Relaxed structures: amorphous SiO2/HfO2 with an oxide layer of 75% Ga and 25% Lu

Each slab has the added oxide between SiO2 below and HfO2 above. Learned potentials melted, quenched and relaxed it. DFT then relaxed only its middle, for up to 12 steps.

A slab (Ga6Hf24Lu2O108Si24), relaxed in r2SCAN:
164
Lattice="10.5 0 0 0 10.5 0 0 0 29" pbc="T T F"
O 7.79 6.24 5.394
O 4.939 6.402 5.446
O 10.41 6.859 5.384
O 6.233 4.165 5.619
O 9.533 4.225 5.724
O 2.525 7.428 5.769
O 0.733 9.463 5.755
O 2.498 0.951 5.934
Si 6.339 5.727 5.949
O 10.414 1.648 6.04
O 7.831 2.153 6.016
Si 9.263 5.832 5.976
Si 0.988 7.881 6.104
O 5.089 1.95 6.178
Si 1.001 0.464 6.382
Si 9.294 2.764 6.45
Si 6.422 2.822 6.486
Si 3.802 6.824 6.561
Si 3.625 1.691 6.845
O 2.949 3.075 7.332
O 4.55 7.909 7.526
O 3.467 5.588 7.594
O 6.349 5.993 7.556
O 9.305 6.053 7.601
O 0.857 7.606 7.707
O 1.061 4.887 7.943
O 0.977 0.293 7.988
O 7.126 8.416 8.031
O 3.947 0.714 8.079
O 9.174 3.035 8.073
O 6.599 3.22 8.073
Si 2.572 4.368 8.206
Si 0.24 6.236 8.336
Si 5.906 7.375 8.261
O 9.079 9.995 8.719
O 6.504 0.295 8.824
Si 7.565 9.588 9.05
Si 7.905 3.385 9.051
Si 0.057 10.353 9.237
Si 5.013 0.716 9.311
O 8.035 4.869 9.727
O 2.765 4.025 9.797
O 5.61 7.248 9.848
O 0.131 6.301 9.925
O 0.76 9.144 10.063
O 5.168 2.103 10.189
O 4.437 10.026 10.234
O 10.294 1.062 10.253
O 7.706 2.369 10.321
O 7.43 9.036 10.573
Si 6.391 7.911 11.113
Si 6.365 2.643 11.222
Si 7.83 5.248 11.305
Si 2.339 3.686 11.354
O 1.468 2.351 11.533
Si 0.252 6.014 11.511
Si 1.148 8.908 11.624
Si 4.083 9.601 11.744
Si 0.275 1.291 11.773
O 6.679 4.176 11.759
O 1.491 5.007 11.84
O 7.228 6.692 11.754
O 2.749 8.7 11.804
O 9.338 5.297 11.982
O 0.47 7.508 12.154
O 5.355 8.62 12.169
O 3.648 3.282 12.266
O 0.739 10.307 12.372
O 3.813 0.473 12.557
O 5.924 1.94 12.618
O 9.63 1.866 12.717
Si 4.316 1.97 13.006
O 7.987 10.188 13.735
Ga 9.011 1.052 14.2
O 0.835 3.128 14.474
O 4.095 2.032 14.602
Ga 6.612 9.584 14.625
O 4.786 9.386 14.86
O 8.244 2.646 15.031
O 6.908 7.816 15.007
Ga 9.763 3.759 15.101
Ga 4.348 0.527 15.643
O 10.207 0.718 15.62
O 9.357 5.457 15.58
Ga 7.802 6.396 15.598
O 3.062 6.14 15.779
Lu 4.811 7.291 15.794
O 6.234 5.492 15.909
O 6.318 0.608 16.012
Hf 1.306 2.015 15.992
O 2.562 0.382 16.162
Ga 7.071 2.329 16.417
O 0.026 3.423 16.955
O 5.605 3.102 17.382
O 2.512 3.182 17.365
Hf 2.739 5.282 17.438
Lu 9.787 10.152 17.477
O 8.076 6.389 17.558
O 4.904 8.629 17.588
O 7.935 9.032 17.626
O 8.008 3.783 17.674
O 0.906 6.049 17.665
O 1.115 8.93 17.728
O 4.465 0.708 17.814
O 8.12 1.158 17.848
Hf 9.683 5.08 17.847
O 4.598 5.974 17.841
Hf 6.38 5.101 17.919
O 0.823 1.097 18.095
Hf 6.335 10.271 18.101
Hf 2.563 10.376 18.192
Hf 4.572 2.408 19.12
Hf 1.358 2.754 19.166
O 2.747 6.606 19.213
Hf 0.98 7.584 19.21
Hf 8.091 7.754 19.228
Hf 7.891 2.554 19.301
Hf 4.577 7.549 19.27
O 6.409 6.541 19.449
O 6.263 1.284 19.537
O 9.73 6.472 19.455
O 2.814 1.369 19.58
O 9.888 3.622 19.57
O 9.789 9.096 19.648
O 6.32 3.84 19.701
O 2.978 3.918 19.665
O 2.968 9.072 19.687
O 6.364 9.075 19.734
O 1.12 2.68 21.339
O 4.618 2.679 21.339
O 8.119 2.679 21.34
O 1.117 7.929 21.34
O 4.619 7.929 21.342
O 8.119 7.929 21.342
O 1.122 5.205 21.532
O 4.619 5.204 21.536
O 8.12 5.202 21.539
O 1.12 10.454 21.535
O 4.621 10.454 21.535
O 8.119 10.453 21.54
Hf 2.87 4.09 21.824
Hf 6.368 4.091 21.824
Hf 9.871 4.09 21.823
Hf 2.869 9.341 21.824
Hf 6.369 9.34 21.829
Hf 9.87 9.34 21.827
Hf 1.121 1.427 22.922
Hf 4.62 1.425 22.922
Hf 8.119 1.425 22.924
Hf 1.121 6.674 22.922
Hf 4.619 6.675 22.925
Hf 8.12 6.675 22.925
O 2.871 0.278 23.349
O 9.87 0.278 23.349
O 2.869 2.718 23.295
O 6.365 2.717 23.295
O 9.87 2.717 23.293
O 6.368 5.528 23.349
O 9.873 5.525 23.348
O 2.866 7.968 23.294
O 6.369 7.967 23.3
O 9.87 7.965 23.297
O 6.369 0.278 23.354
O 2.87 5.527 23.351

A slab (Ga6Hf24Lu2O108Si24), relaxed in r2SCAN:
164
Lattice="10.5 0 0 0 10.5 0 0 0 28" pbc="T T F"
O 7.074 5.351 5.022
O 8.519 3.264 5.093
O 4.987 6.878 5.182
O 9.658 9.838 5.213
O 0.181 1.954 5.361
O 0.359 4.674 5.373
O 10.15 7.222 5.384
O 5.812 2.971 5.46
O 3.707 4.437 5.496
O 2.232 6.563 5.452
O 7.643 7.976 5.462
Si 7.146 3.866 5.69
Si 6.57 6.749 5.672
Si 9.993 3.36 5.784
Si 3.713 6.039 5.844
Si 9.18 8.419 5.889
Si 0.029 0.477 6.013
Si 0.732 6.16 5.953
O 3.584 1.677 6.105
Si 4.358 3.107 6.194
O 1.559 10.446 6.221
Si 2.772 0.63 7.063
O 7.267 3.893 7.315
O 6.54 6.491 7.26
O 9.819 3.483 7.396
O 3.912 6.239 7.448
O 9.779 0.637 7.457
O 9.44 8.628 7.508
O 0.684 6.24 7.583
O 3.672 9.899 7.665
O 4.418 3.445 7.764
O 2.139 1.494 8.291
Si 8.556 4.02 8.27
Si 5.299 6.483 8.272
Si 9.726 9.904 8.534
O 8.817 5.601 8.593
O 5.208 8.013 8.695
Si 10.338 6.115 8.977
Si 3.972 8.986 8.971
O 0.709 9.868 9.185
Si 4.486 3.891 9.28
O 2.651 8.135 9.342
O 5.199 5.346 9.406
O 8.116 3.268 9.653
Si 2.229 2.12 9.801
O 2.994 3.579 9.802
O 0.033 7.518 9.764
O 8.698 9.934 9.764
Si 1.238 8.567 10.003
O 0.362 5.075 10.101
O 5.522 2.991 10.194
O 0.71 2.267 10.305
O 4.568 9.768 10.271
Si 7.008 3.581 10.818
O 3.025 1.266 10.954
O 6.542 7.924 10.989
O 6.769 0.077 11.29
O 7.169 5.077 11.287
Si 5.758 9.271 11.285
Si 8.409 10.442 11.285
O 8.978 1.451 11.394
O 1.496 8.946 11.534
Si 10.348 2.244 11.669
Si 0.382 5.153 11.747
O 4.412 6.053 12.021
Ga 6.176 6.432 11.962
Hf 4.764 1.804 12.121
O 6.797 2.648 12.147
O 1.95 5.064 12.124
O 10.129 3.745 12.204
O 10.097 6.347 12.451
O 4.083 3.504 12.603
O 8.946 9.623 12.583
Si 3.443 5.009 12.734
Hf 1.942 10.431 12.738
O 0.568 1.324 12.797
O 5.092 9.343 12.753
O 3.486 0.918 13.462
O 6.9 6.971 13.595
Lu 9.037 7.605 13.749
O 5.823 1.26 14.008
Ga 7.216 2.497 13.965
O 3.352 5.338 14.311
Ga 5.95 9.698 14.32
O 1.191 9.867 14.435
O 8.966 2.268 14.458
Lu 9.634 0.238 14.592
O 7.248 4.097 14.768
O 0.796 4.699 14.861
Ga 6.874 5.852 15.071
O 1.722 7.222 15.119
O 7.577 9.58 15.068
Si 2.053 5.647 15.209
Hf 9.429 4.185 15.286
O 8.782 6.091 15.252
Hf 4.023 1.133 15.433
O 4.552 9.523 15.466
O 3.135 2.792 15.706
O 9.821 8.832 15.833
Hf 1.341 8.738 16.292
O 6.025 6.046 16.576
O 2.597 0.132 16.67
O 9.287 0.687 16.703
O 5.589 1.155 16.734
O 2.487 5.312 16.789
Hf 8.109 9.354 17.147
Ga 2.585 3.53 17.25
O 9.548 4.254 17.19
Ga 4.513 9.383 17.348
O 3.075 8.235 17.589
O 0.656 7.394 17.696
O 6.153 8.656 17.707
O 1.161 2.53 17.95
O 8.364 7.57 17.92
Hf 9.627 6.001 18.297
Hf 9.342 1.64 18.418
O 7.601 2.536 18.445
O 3.899 2.772 18.4
Hf 6.292 6.661 18.371
Hf 2.341 1.026 18.485
Hf 5.723 1.882 18.526
Hf 2.478 6.541 18.48
O 0.702 0.07 18.932
O 4.338 0.112 18.857
O 4.367 5.831 18.873
O 8.056 10.485 18.852
O 0.909 5.269 19.011
O 7.752 5.375 18.963
O 2.55 1.286 20.561
O 6.055 1.282 20.561
O 9.553 1.286 20.564
O 2.55 6.537 20.563
O 6.055 6.533 20.558
O 9.556 6.534 20.558
O 2.554 4.007 20.758
O 6.053 4.005 20.751
O 9.554 4.006 20.76
O 2.553 9.258 20.76
O 6.054 9.255 20.754
O 9.553 9.257 20.755
Hf 0.804 5.122 21.047
Hf 4.304 5.121 21.043
Hf 7.804 5.12 21.041
Hf 0.802 10.372 21.047
Hf 4.304 10.37 21.044
Hf 7.804 10.372 21.045
Hf 2.553 2.534 22.147
Hf 6.053 2.535 22.144
Hf 2.552 7.785 22.148
Hf 6.054 7.783 22.144
Hf 9.553 7.784 22.145
Hf 9.553 2.534 22.151
O 0.803 1.24 22.522
O 4.303 1.238 22.516
O 7.804 1.24 22.521
O 0.801 6.489 22.521
O 4.305 6.487 22.517
O 7.804 6.489 22.514
O 0.804 3.682 22.574
O 4.304 3.68 22.57
O 7.8 3.682 22.571
O 0.8 8.932 22.572
O 4.304 8.929 22.571
O 7.802 8.931 22.572

A slab (Ga6Hf24Lu2O108Si24), relaxed in r2SCAN:
164
Lattice="10.5 0 0 0 10.5 0 0 0 29" pbc="T T F"
O 1.726 0.815 5.462
O 8.563 4.352 5.516
O 8.873 7.211 5.595
O 9.904 9.843 5.583
O 4.494 1.259 5.661
O 7.326 1.817 5.786
O 9.898 2.016 5.82
O 2.766 3.223 5.843
Si 0.227 0.651 6.124
O 5.592 3.574 6.067
O 6.58 5.995 6.125
Si 2.967 1.622 6.154
Si 8.563 2.838 6.202
Si 8.208 5.837 6.172
Si 5.797 2.002 6.329
O 1.761 5.754 6.348
Si 9.53 8.482 6.411
Si 2.728 4.519 6.797
Si 5.654 4.928 6.933
O 0.451 7.987 6.965
O 4.114 5.325 7.058
Si 1.43 6.865 7.499
O 8.553 8.902 7.624
O 0.432 0.506 7.74
O 2.876 1.287 7.749
O 8.64 5.703 7.743
O 8.455 3.114 7.815
O 5.712 1.647 7.9
O 2.737 7.598 8.129
O 2.188 3.916 8.212
O 6.353 4.644 8.379
Si 7.969 4.474 8.589
Si 1.719 0.686 8.724
O 0.811 6.047 8.751
O 6.681 10.021 9.042
Si 8.082 9.222 9.122
Si 6.073 1.007 9.332
O 2.39 9.901 9.33
Si 1.637 4.819 9.438
Si 2.49 8.348 9.611
O 1.329 1.648 9.873
O 7.38 1.803 9.952
O 7.931 7.842 9.963
O 9.059 10.19 10.043
O 8.44 4.556 10.141
O 2.961 5.299 10.269
O 3.927 8.091 10.316
O 0.65 4.015 10.424
O 4.983 0.894 10.489
O 1.201 8.106 10.621
Si 8.424 0.988 10.874
Si 0.641 2.505 10.993
O 9.644 1.957 11.258
Si 7.568 7.673 11.531
Si 8.614 5.028 11.698
Si 3.401 5.202 11.822
Si 4.537 7.952 11.775
O 6.116 8.39 11.813
O 7.42 6.125 11.904
O 9.994 5.91 12.024
Ga 0.071 8.682 11.964
O 7.58 0.418 12.156
O 4.345 3.945 12.158
O 1.522 2.297 12.3
O 4.27 6.486 12.335
Lu 5.407 0.296 12.434
O 8.718 8.393 12.44
O 2.009 5.306 12.629
O 8.533 3.867 12.782
O 3.908 9.066 12.778
O 10.24 10.265 12.956
Si 0.691 6.057 13.113
O 1.054 7.678 13.313
Ga 0.896 1.102 13.474
O 5.041 1.845 13.742
Si 4.567 3.406 13.699
Hf 8.383 10.076 14.042
O 2.068 0.047 14.317
O 3.085 3.593 14.302
Ga 8.975 3.147 14.367
Hf 2.682 8.821 14.438
O 6.347 9.874 14.485
O 0.156 2.414 14.591
O 5.651 4.098 14.647
O 0.309 5.457 14.577
O 8.144 1.467 14.672
Hf 1.662 3.371 15.515
O 8.745 8.948 15.589
Lu 6.45 2.478 15.711
O 4.174 9.118 15.743
O 8.352 3.866 15.917
Si 5.63 9.813 15.955
Ga 0.749 6.45 16.104
O 1.772 7.991 16.081
O 2.603 1.84 16.215
O 2.107 5.135 16.44
O 5.508 0.735 16.773
O 9.714 6.644 17.086
Ga 8.188 8.044 17.088
O 6.475 9.078 17.182
Ga 7.844 4.834 17.39
O 6.436 3.559 17.599
O 7.079 6.53 17.617
O 0.92 3.163 17.721
O 0.986 10.242 17.736
Hf 2.256 1.387 18.046
Hf 2.346 8.602 18.036
O 1.56 6.689 18.289
Hf 2.396 4.735 18.372
O 4.159 7.988 18.514
O 3.487 10.392 18.612
O 3.43 2.905 18.745
O 9.117 8.502 18.747
O 9.095 4.798 18.826
O 4.221 5.273 18.82
O 9.083 1.396 18.936
Hf 5.459 10.137 18.88
Hf 10.249 6.684 19.132
Hf 5.621 6.755 19.123
Hf 5.339 3.37 19.225
Hf 10.146 10.227 19.246
Hf 10.088 3.065 19.272
O 6.042 1.426 19.619
O 1.054 8.568 19.721
O 1.024 1.47 19.763
O 0.967 4.851 19.787
O 6.463 4.975 19.828
O 6.394 8.547 19.77
O 5.097 3.22 21.371
O 10.347 3.22 21.365
O 5.095 6.723 21.371
O 10.345 6.722 21.366
O 5.093 10.221 21.372
O 10.345 10.22 21.366
O 2.376 3.221 21.564
O 7.624 3.222 21.568
O 2.374 6.721 21.565
O 7.622 6.724 21.569
O 2.372 10.221 21.566
O 7.622 10.222 21.569
Hf 1.262 1.471 21.849
Hf 1.263 4.969 21.85
Hf 1.26 8.471 21.85
Hf 6.511 1.472 21.857
Hf 6.512 4.972 21.855
Hf 6.509 8.473 21.858
Hf 3.848 3.22 22.955
Hf 9.1 3.221 22.953
Hf 3.845 6.72 22.955
Hf 9.098 6.722 22.953
Hf 3.844 10.221 22.956
Hf 9.098 10.221 22.953
O 5.142 1.471 23.328
O 10.393 1.472 23.32
O 5.142 4.97 23.325
O 10.394 4.969 23.32
O 5.141 8.471 23.33
O 10.393 8.472 23.323
O 2.7 1.472 23.378
O 7.953 1.472 23.381
O 2.701 4.971 23.379
O 7.954 4.974 23.38
O 2.7 8.471 23.377
O 7.953 8.473 23.382

A slab (Ga6Hf24Lu2O108Si24), relaxed in r2SCAN:
164
Lattice="10.5 0 0 0 10.5 0 0 0 29" pbc="T T F"
O 9.453 1.031 5.489
O 2.692 1.472 5.501
O 0.976 9.902 5.481
O 3.265 4.152 5.723
O 4.354 6.725 5.747
O 9.105 8.671 5.687
O 3.424 9.337 5.674
O 8.498 3.562 5.87
Si 9.963 10.041 6
O 0.69 3.065 6.119
Si 2.359 10.477 6.096
O 5.934 4.643 6.159
O 8.193 6.123 6.214
Si 9.647 2.476 6.284
Si 2.338 2.895 6.251
Si 4.397 5.188 6.362
Si 4.208 8.184 6.494
Si 7.524 4.675 6.599
Si 8.807 7.499 6.821
O 5.645 8.907 6.772
O 9.979 10.101 7.622
O 2.252 0.192 7.728
O 10.143 7.243 7.684
O 9.347 2.107 7.847
O 2.799 2.696 7.808
O 3.351 7.867 7.847
O 3.961 5.355 7.93
O 7.769 8.031 7.927
O 7.481 0.161 7.974
Si 6.704 9.219 7.957
O 7.533 4.379 8.185
Si 9.003 0.622 8.404
Si 2.952 1.328 8.672
Si 3.072 6.487 8.682
O 1.5 6.109 8.816
O 4.458 0.77 8.936
Si 0.35 7.148 9.14
O 5.895 9.231 9.429
Si 7.331 4.23 9.789
O 1.214 8.38 9.755
O 9.404 0.396 9.937
O 2.056 1.67 9.997
O 3.8 6.397 10.115
Si 4.816 10.236 10.125
O 6.74 2.757 10.177
O 6.269 5.369 10.331
O 9.978 6.464 10.299
O 8.686 4.313 10.629
O 4.405 3.639 10.683
O 3.467 9.503 10.651
O 0.79 4.061 10.752
Si 4.719 5.256 10.8
Si 10.038 5.048 11.117
Si 2.031 8.856 11.095
O 5.283 0.847 11.246
Si 5.503 2.473 11.192
Si 1.41 2.601 11.211
Si 10.104 0.303 11.394
O 0.927 9.89 11.681
O 0.084 1.794 11.795
O 2.41 7.689 12.175
O 8.884 10.233 12.292
O 2.475 2.751 12.363
O 4.33 5.646 12.353
O 10.025 5.455 12.678
O 5.678 2.893 12.759
Si 3.55 6.971 13.131
Lu 3.63 3.874 13.646
O 4.671 7.951 13.655
Si 8.317 10.281 13.788
O 6.732 0.144 13.986
Ga 5.84 1.724 14.223
Si 9.976 4.888 14.219
O 0.683 3.768 14.274
O 2.802 6.056 14.286
O 9.2 0.947 14.533
O 8.468 4.38 14.498
O 8.348 8.847 14.512
O 4.129 2.049 14.736
Ga 0.428 2.023 14.8
O 1.576 0.717 15.127
O 4.971 4.792 15.173
O 10.248 6.14 15.299
Lu 5.881 8.482 15.333
Ga 9.002 7.49 15.511
O 6.817 2.562 15.56
Hf 6.844 4.766 15.685
O 7.349 6.711 15.726
Ga 3.245 0.829 15.806
Ga 8.355 1.746 16.009
O 4.528 10.046 16.098
O 9.918 2.667 16.239
Hf 3.324 6.049 16.315
O 4.624 7.294 16.548
O 9.831 8.22 17.055
O 8.541 0.699 17.493
O 3.31 1.653 17.498
O 1.917 7.175 17.463
O 6.554 8.792 17.541
O 6.473 4.322 17.624
O 3.719 4.555 17.64
O 1.117 4.588 17.806
O 9.105 4.734 17.806
O 5.919 1.175 17.945
Hf 10.43 6.314 17.936
Ga 5.116 9.958 17.916
O 0.696 1.103 18.011
Hf 4.904 2.94 18.152
Hf 10.291 3.042 18.169
Hf 10.054 9.924 18.161
O 3.499 9.756 18.886
O 8.765 6.744 19.086
Hf 2.332 1.106 19.213
Hf 7.433 1.07 19.299
O 8.692 2.757 19.346
Hf 7.598 4.744 19.257
Hf 2.511 7.949 19.307
Hf 7.288 8.096 19.295
Hf 2.504 4.651 19.351
O 8.691 9.781 19.527
O 3.567 2.856 19.648
O 3.53 6.365 19.649
O 1.007 9.661 19.62
O 0.91 6.409 19.725
O 1.065 2.887 19.78
O 6.229 2.952 19.765
O 6.34 6.333 19.758
O 6.141 9.884 19.816
O 2.129 1.109 21.413
O 7.38 1.109 21.415
O 2.129 4.603 21.411
O 7.378 4.605 21.416
O 2.127 8.108 21.409
O 7.377 8.106 21.414
O 4.851 1.104 21.603
O 10.101 1.112 21.609
O 4.851 4.601 21.608
O 10.099 4.607 21.607
O 4.849 8.102 21.605
O 10.1 8.108 21.609
Hf 0.719 2.859 21.897
Hf 5.969 2.853 21.896
Hf 0.714 6.357 21.893
Hf 5.965 6.353 21.897
Hf 0.716 9.859 21.895
Hf 5.966 9.854 21.896
Hf 3.383 1.103 22.997
Hf 8.632 1.108 23
Hf 3.38 4.601 22.997
Hf 8.631 4.605 23
Hf 3.378 8.102 22.994
Hf 8.628 8.106 22.999
O 4.53 2.85 23.422
O 2.088 2.857 23.372
O 7.337 2.857 23.373
O 9.78 2.859 23.426
O 2.084 6.358 23.364
O 4.525 6.351 23.42
O 7.333 6.359 23.371
O 9.776 6.355 23.422
O 2.085 9.854 23.368
O 4.527 9.853 23.418
O 7.335 9.857 23.371
O 9.777 9.858 23.421

A slab (Ga6Hf24Lu2O108Si24), relaxed in r2SCAN:
164
Lattice="10.5 0 0 0 10.5 0 0 0 29" pbc="T T F"
O 9.097 1.572 5.314
O 8.231 4.339 5.403
O 7.171 6.848 5.405
O 8.261 9.441 5.46
O 0.413 10.182 5.704
Si 9.341 0.075 5.966
Si 8.939 3.014 6.106
O 5.529 4.785 6.075
Si 7.1 5.345 6.085
Si 7.196 8.347 6.092
O 5.653 8.899 6.11
O 3.192 10.084 6.056
O 5.599 0.946 6.289
O 2.897 3.779 6.528
O 10.487 3.394 6.617
Si 4.717 10.113 6.675
Si 1.708 10.411 6.687
O 1.726 1.472 7.126
O 7.702 2.66 7.13
Si 4.393 4.19 7.133
Si 1.526 3.075 7.191
Si 6.295 1.896 7.427
O 9.164 0.213 7.583
O 7.541 5.536 7.644
O 7.702 8.119 7.622
O 5.116 2.912 7.829
O 1.435 9.415 7.944
O 4.487 10.1 8.284
O 4.138 5.215 8.366
O 6.744 0.899 8.618
Si 7.386 6.855 8.588
O 1.603 3.578 8.724
Si 8.28 0.438 8.904
O 3.097 7.467 8.899
O 5.848 6.997 9.087
Si 1.941 8.58 9.245
Si 4.334 6.491 9.291
O 8.614 6.765 9.633
O 9.038 1.645 9.685
O 0.598 7.952 9.899
Si 4.244 10.164 9.877
O 8.018 9.792 10.03
Si 1.22 4.047 10.235
O 2.761 9.581 10.231
O 4.269 1.204 10.316
O 0.365 5.434 10.284
Si 10.03 6.833 10.435
O 5.423 9.355 10.674
O 4.277 6.013 10.825
O 0.362 2.915 10.985
Si 9.369 2.319 11.104
O 2.587 4.077 11.116
O 5.212 3.432 11.196
Si 6.872 9.903 11.214
O 8.285 3.48 11.462
Si 4.084 4.572 11.517
Si 5.106 1.827 11.559
O 6.524 0.962 11.651
O 9.544 7.181 11.942
O 9.417 1.257 12.31
O 7.498 8.974 12.389
Si 8.124 4.347 12.827
O 7.051 5.557 12.786
O 4.242 1.678 12.893
Si 8.859 8.247 12.968
O 4.156 4.83 13.108
O 10.053 9.341 13.131
O 9.58 4.754 13.326
Si 10.05 0.398 13.534
O 1.007 0.91 13.936
Lu 2.586 2.212 13.946
O 7.353 3.469 14.057
O 1.757 4.224 14.283
Hf 5.939 5.265 14.41
O 8.481 7.686 14.454
O 8.87 0.558 14.694
Ga 3.104 5.402 14.653
O 4.526 6.763 14.7
Ga 0.001 4.459 14.833
Ga 8.362 2.364 15.156
O 4.374 4.104 15.411
O 9.974 2.944 15.651
O 3.756 1.665 15.844
O 6.033 9.598 15.909
Ga 9.369 7.323 16.022
O 6.759 5.666 16.12
O 10.435 5.838 16.079
O 2.594 6.232 16.309
Ga 4.005 7.508 16.288
O 3.086 9.135 16.336
Hf 7.887 10.107 16.343
O 7.277 1.552 16.375
O 9.958 9.052 16.428
Ga 4.466 10.453 16.381
Si 3.861 3.141 16.59
O 2.339 3.529 17.085
Hf 1.214 9.372 17.577
O 8.356 7.276 17.679
Hf 1.307 5.505 17.773
O 4.989 7.197 17.84
O 10.394 0.597 17.909
O 4.827 3.435 17.856
O 2.331 0.516 17.98
O 4.94 0.54 18.053
Hf 6.8 5.912 18.093
O 0.674 7.403 18.109
O 0.013 3.928 18.172
O 7.516 4.036 18.207
Hf 1.163 2.18 18.261
O 7.816 10.377 18.34
Lu 6.601 2.008 18.368
O 2.876 5.568 19.122
O 2.681 8.874 19.123
Hf 9.593 7.286 19.437
Hf 3.731 0.28 19.547
Hf 9.255 0.489 19.586
O 2.762 2.321 19.557
Hf 9.036 4.016 19.597
Hf 4.011 7.428 19.611
Hf 3.988 3.875 19.707
O 8.17 5.872 19.733
O 8.198 2.172 19.775
O 5.368 5.629 19.904
O 0.173 5.669 19.933
O 10.248 9.175 19.905
O 0.157 2.085 20
O 5.03 9.14 20.046
O 5.256 2.2 20.069
O 1.873 0.408 21.577
O 7.125 0.415 21.584
O 1.876 3.912 21.578
O 7.126 3.906 21.584
O 1.875 7.41 21.582
O 7.125 7.41 21.583
O 4.598 0.411 21.773
O 9.847 0.409 21.772
O 4.598 3.909 21.776
O 9.848 3.911 21.775
O 4.599 7.409 21.777
O 9.847 7.41 21.776
Hf 0.462 2.16 22.059
Hf 5.715 2.16 22.069
Hf 0.463 5.661 22.064
Hf 5.712 5.659 22.066
Hf 0.463 9.16 22.063
Hf 5.712 9.161 22.064
Hf 3.126 0.408 23.162
Hf 8.378 0.41 23.167
Hf 3.126 3.908 23.165
Hf 8.378 3.909 23.168
Hf 3.127 7.408 23.166
Hf 8.377 7.409 23.166
O 1.832 2.161 23.532
O 7.083 2.163 23.546
O 1.832 5.66 23.539
O 7.083 5.661 23.539
O 1.832 9.164 23.537
O 7.082 9.164 23.537
O 4.273 2.158 23.591
O 9.526 2.159 23.588
O 4.274 5.658 23.591
O 9.524 5.66 23.59
O 4.273 9.159 23.588
O 9.524 9.16 23.59

A slab (Ga6Hf24Lu2O108Si24), relaxed in r2SCAN:
164
Lattice="10.5 0 0 0 10.5 0 0 0 29" pbc="T T F"
O 8.393 4.509 5.264
O 8.244 7.063 5.254
O 7.973 9.884 5.338
O 0.347 5.81 5.475
O 7.394 2.097 5.606
O 5.726 4.216 5.739
O 3.001 4.612 5.768
Si 9.213 5.822 5.79
O 9.852 1.128 5.942
Si 7.237 3.66 6.042
Si 8.248 0.815 6.114
Si 8.273 8.459 6.095
O 0.649 3.451 6.185
Si 1.443 4.853 6.278
O 4.195 2.248 6.375
Si 4.308 3.884 6.462
O 9.821 8.393 6.532
Si 0.405 1.994 6.822
O 1.873 1.411 7.073
O 1.326 9.439 7.342
O 9.158 5.789 7.417
Si 3.43 1.327 7.462
O 7.431 8.527 7.51
O 3.8 10.243 7.567
O 7.784 0.582 7.668
O 7.485 3.846 7.655
O 1.698 5.361 7.809
Si 0.031 8.687 7.935
O 4.382 4.26 8.066
O 3.086 7.684 8.129
O 10.147 2.132 8.217
Si 2.68 9.255 8.19
Si 8.338 4.94 8.513
Si 7.905 9.722 8.549
Si 1.965 6.646 8.748
O 0.535 7.417 8.805
O 3.798 1.893 8.935
O 9.495 9.501 8.879
Si 4.408 3.345 9.393
O 9.547 4.273 9.408
Si 10.366 2.905 9.613
O 2.283 9.61 9.703
O 1.439 2.918 9.848
O 7.36 5.379 9.762
O 7.072 9.812 9.928
O 5.867 3.259 10.059
O 2.631 6.304 10.132
O 3.511 3.924 10.679
O 9.863 2.106 10.938
Si 6.708 4.38 10.914
Si 2.819 9.702 11.198
Ga 2.371 2.331 11.258
Si 2.637 5.257 11.312
O 3.172 0.747 11.501
O 4.059 8.682 11.499
Si 7.304 9.794 11.557
O 7.77 3.413 11.812
O 1.154 4.981 11.877
O 8.078 0.646 11.96
O 8.047 8.428 11.95
Si 8.744 2.075 12.075
O 5.944 5.117 12.08
O 1.675 9.199 12.262
O 5.985 9.925 12.508
O 3.351 5.801 12.652
O 2.34 3.036 12.95
Si 4.86 8.843 12.918
Ga 7.571 7.446 13.369
O 5.639 7.523 13.529
O 9.113 2.442 13.625
Ga 1.742 5.097 13.661
O 8.3 5.768 13.672
Ga 7.885 3.975 13.823
Si 2.07 9.658 13.759
O 1.591 0.694 13.89
Lu 4.979 5.391 14.005
O 3.696 9.354 13.982
Si 2.268 2.108 14.268
O 6.294 3.789 14.741
O 3.737 1.856 14.828
O 0.503 5.616 14.904
O 1.304 8.922 14.939
O 8.398 8.015 14.953
O 3.036 4.968 15.094
O 1.184 2.863 15.221
O 8.804 3.968 15.602
Hf 9.039 6.187 15.678
O 6.001 9.476 15.764
O 8.897 0.442 15.941
Hf 9.822 2.175 15.863
O 7.1 5.861 16.312
Hf 7.815 9.33 16.447
Ga 4.248 1.972 16.51
Si 1.235 9.295 16.527
Hf 1.572 4.771 16.578
Ga 4.468 9.182 16.669
Hf 6.986 3.779 16.819
O 1.104 0.401 16.902
O 10.382 8.539 16.944
O 5.921 2.086 17.102
O 2.666 8.681 17.11
O 10.244 5.839 17.273
O 3.007 3.104 17.412
O 4.016 0.37 17.502
O 8.643 2.488 17.584
O 0.479 3.268 17.555
O 4.976 7.708 17.712
O 5.4 4.674 17.787
O 8.061 7.712 17.853
O 2.538 5.587 18.146
O 7.162 10.262 18.219
Lu 1.745 1.648 18.434
O 7.828 4.81 18.505
Hf 6.478 6.436 18.453
Hf 10.03 7.575 18.69
Hf 5.489 0.705 19.001
Hf 8.536 1.018 19.023
Hf 9.543 4.028 19
Hf 3.881 4.286 18.981
Hf 3.377 7.768 19.147
O 1.393 7.99 19.333
O 9.691 9.762 19.313
O 6.987 1.975 19.55
O 4.278 2.297 19.532
O 10.382 5.708 19.615
O 10.378 2.08 19.665
O 4.581 6.103 19.655
O 4.616 9.395 19.798
O 6.796 6.718 20.591
O 9.15 7.664 20.769
O 8.687 3.703 20.981
O 3.382 4.064 21.187
O 3.399 0.685 21.347
O 6.013 0.683 21.296
O 8.72 0.787 21.325
O 5.91 4.13 21.306
O 3.449 7.534 21.311
Hf 9.807 9.594 21.261
O 0.628 4.157 21.53
Hf 10.458 6.153 21.513
Hf 4.889 2.411 21.683
Hf 4.995 5.944 21.713
Hf 10.057 2.355 21.79
O 0.7 0.498 21.854
Hf 4.796 9.624 22.026
O 0.721 8.102 22.06
Hf 7.571 7.366 22.384
O 5.595 7.892 22.515
Hf 7.482 4.058 22.708
O 8.874 5.79 22.72
Hf 2.175 4.16 22.832
O 8.31 9.265 22.823
Hf 7.349 0.744 22.861
Hf 2.275 0.88 22.994
Hf 2.416 7.507 22.969
O 3.522 2.481 23.223
O 6.243 2.497 23.191
O 6.444 5.732 23.21
O 3.601 5.772 23.232
O 8.718 2.414 23.342
O 1.146 5.915 23.274
O 1.045 2.49 23.395
O 2.977 9.461 23.418
O 5.733 10.301 23.601
